Relaxed surfaces of Ba2CeS4 (Pbam)

Miller indices refer to the conventional cell with roughly a = 7.8 Å, b = 12.5 Å, c = 4.4 Å. A slab's termination, or an adsorbate's site, needn't be the most stable one. Unless it was free, the lattice is the bulk crystal's, which may come from another functional.

A (111) slab (12 Ba, 6 Ce and 24 S atoms), relaxed in r2SCAN+rVV10:
42
Lattice="8.8584 0 0 2.1364 12.9047 0 0 0 25.4681" pbc="T T F"
S 1.419 2.747 7.862
Ba 2.767 9.415 8.272
S 4.951 4.536 8.37
S 10.337 12.08 8.553
Ba 7.319 2.547 8.664
S 8.72 8.793 8.754
S 4.871 0.736 9.343
Ce 2.494 4.567 9.291
Ce 7.965 11.249 9.416
Ba 6.27 7.001 9.519
Ba 1.863 0.457 9.936
S 5.353 10.272 9.898
S 3.172 7.063 10.169
S 8.727 5.077 10.363
S 8.14 1.497 11.485
S 2.731 3.304 11.668
Ba 9.52 7.977 11.766
S 8.219 10.977 12.082
Ba 5.172 1.433 12.384
S 6.525 7.637 12.542
Ce 9.015 3.67 12.734
Ce 5.654 10.123 12.734
S 4.783 12.608 12.926
Ba 3.999 5.908 13.084
S 3.088 9.269 13.386
Ba 10.646 12.268 13.702
S 6.44 4.036 13.8
S 1.031 5.844 13.983
S 0.444 2.263 15.105
S 5.999 0.278 15.299
Ba 7.309 6.883 15.532
S 5.954 9.973 15.571
Ba 2.901 0.34 15.949
S 4.3 6.605 16.125
Ce 3.342 8.997 16.052
Ce 6.677 2.773 16.177
S 2.588 11.453 16.714
Ba 1.852 4.793 16.804
S 9.829 8.165 16.915
S 4.22 2.805 17.098
Ba 8.54 10.831 17.196
S 7.753 4.593 17.606

A (010) slab (4 Ba, 2 Ce and 8 S atoms), relaxed in r2SCAN+rVV10 with the first 7 atoms held:
14
Lattice="4.3502 0 0 0 7.7166 0 0 0 26.5349" pbc="T T F"
S 0 6.047 11.211
Ce 2.175 0 11.839
S 0 1.67 12.467
Ba 0 4.476 14.068
S 2.175 6.68 14.286
S 2.175 2.822 15.56
Ba 0 0.617 15.778
S 2.175 4.723 8.013
Ba 0 6.778 8.085
S 2.175 0.955 9.333
Ba 0 3.238 9.614
S 0 5.498 17.292
Ce 2.175 3.906 17.898
S 0 2.411 18.548

A (101) slab (12 Ba, 6 Ce and 24 S atoms), relaxed in r2SCAN+rVV10:
42
Lattice="8.8584 0 0 0 12.3358 0 0 0 27.4231" pbc="T T F"
S 1.459 3.868 8.41
S 4.988 5.598 8.511
Ba 6.154 8.224 8.753
Ba 7.36 3.745 9.174
Ce 2.487 6.061 9.231
S 3.216 8.656 9.347
S 8.185 0.543 10.029
S 8.737 6.919 10.001
S 4.852 2.317 10.343
Ba 0.781 10.127 10.587
Ba 1.847 2.202 11.036
Ce 5.834 0.092 11.177
S 6.578 9.863 11.317
S 2.702 5.562 11.873
S 3.236 11.7 12.015
S 8.154 3.749 12.177
Ba 4.003 8.499 12.468
Ce 0.142 6.209 12.705
Ba 5.155 3.928 12.994
S 1.023 8.65 13.3
S 6.428 6.834 13.64
S 6.105 0.666 13.783
S 2.651 2.482 14.123
Ba 7.378 10.096 14.429
Ce 3.531 0.041 14.719
Ba 8.529 2.331 14.955
S 4.379 9.917 15.246
S 0.438 5.533 15.408
S 0.972 11.73 15.55
S 5.954 3.695 16.106
Ce 6.699 6.26 16.246
Ba 1.827 8.37 16.387
Ba 2.893 3.959 16.836
S 7.68 8.485 17.08
S 3.795 0.752 17.422
S 4.347 6.711 17.394
S 0.458 2.489 18.076
Ba 5.172 9.913 18.249
Ce 1.187 12.229 18.193
Ba 6.378 2.057 18.67
S 7.545 11.765 18.912
S 2.215 10.036 19.014

A (001) slab (12 Ba, 6 Ce and 24 S atoms), relaxed in r2SCAN+rVV10:
42
Lattice="7.7166 0 0 0 12.3358 0 0 0 28.8507" pbc="T T F"
S 3.002 3.829 7.822
S 4.715 8.507 7.822
Ce 3.858 6.168 8.308
Ba 4.49 2.134 10.041
Ba 0.753 3.786 10.011
Ba 6.963 8.55 10.011
Ba 3.227 10.202 10.041
S 5.65 5.515 10.132
S 2.067 6.821 10.132
S 1.816 0.681 10.317
S 5.901 11.654 10.317
Ce 0 0 12.177
S 6.696 2.491 12.198
S 2.85 3.729 12.224
S 4.866 8.607 12.224
S 1.02 9.845 12.198
Ce 3.858 6.168 12.376
S 1.681 0.634 14.441
Ba 4.489 2.224 14.417
Ba 0.631 3.944 14.433
S 5.539 5.534 14.409
S 2.177 6.802 14.409
Ba 7.086 8.392 14.433
Ba 3.228 10.112 14.417
S 6.036 11.702 14.441
Ce 0 0 16.474
S 6.709 2.439 16.626
S 1.008 9.897 16.626
S 2.838 3.677 16.653
Ce 3.858 6.168 16.674
S 4.879 8.659 16.653
S 5.674 5.487 18.534
S 2.042 6.849 18.534
S 1.792 0.653 18.719
S 5.925 11.683 18.719
Ba 4.612 2.382 18.84
Ba 0.632 4.034 18.809
Ba 7.085 8.302 18.809
Ba 3.105 9.954 18.84
Ce 0 0 20.542
S 6.86 2.339 21.028
S 0.857 9.997 21.028

A (110) slab (16 Ba, 8 Ce and 32 S atoms), relaxed in r2SCAN+rVV10:
56
Lattice="8.7005 0 0 0 14.5505 0 0 0 30.2014" pbc="T T F"
Ba 0 11.351 8.217
S 2.105 12.93 9.442
S 6.595 12.93 9.442
Ba 4.35 6.864 9.487
S 4.35 3.753 10.113
S 0 3.558 10.248
Ba 4.35 0.44 10.332
Ba 0 0.473 10.479
S 0 9.956 10.732
S 4.35 9.863 10.777
S 2.199 6.645 11.393
S 6.502 6.645 11.393
Ce 2.21 11.362 11.728
Ce 6.491 11.362 11.728
Ce 2.147 4.044 11.883
Ce 6.553 4.044 11.883
S 2.225 1.388 12.344
S 6.475 1.388 12.344
S 0 12.774 12.849
S 4.35 12.801 12.803
Ba 0 7.67 13.242
Ba 4.35 7.672 13.416
S 4.35 4.386 13.63
S 0 4.424 13.668
S 2.165 9.867 13.9
S 6.536 9.867 13.9
Ba 0 1.091 14.532
Ba 4.35 1.086 14.538
Ba 0 11.186 15.669
Ba 4.35 11.191 15.663
S 2.165 2.41 16.302
S 6.536 2.41 16.302
S 0 7.853 16.534
S 4.35 7.891 16.572
Ba 4.35 4.606 16.786
Ba 0 4.608 16.96
S 4.35 14.027 17.399
S 0 14.054 17.352
S 2.225 10.889 17.857
S 6.475 10.889 17.857
Ce 2.147 8.233 18.319
Ce 6.553 8.233 18.319
Ce 2.21 0.915 18.473
Ce 6.491 0.915 18.473
S 2.199 5.632 18.808
S 6.502 5.632 18.808
S 4.35 2.414 19.424
S 0 2.321 19.469
Ba 0 11.804 19.723
Ba 4.35 11.837 19.869
S 0 8.719 19.953
S 4.35 8.524 20.088
Ba 4.35 5.413 20.715
S 2.105 13.898 20.759
S 6.595 13.898 20.759
Ba 0 0.926 21.985
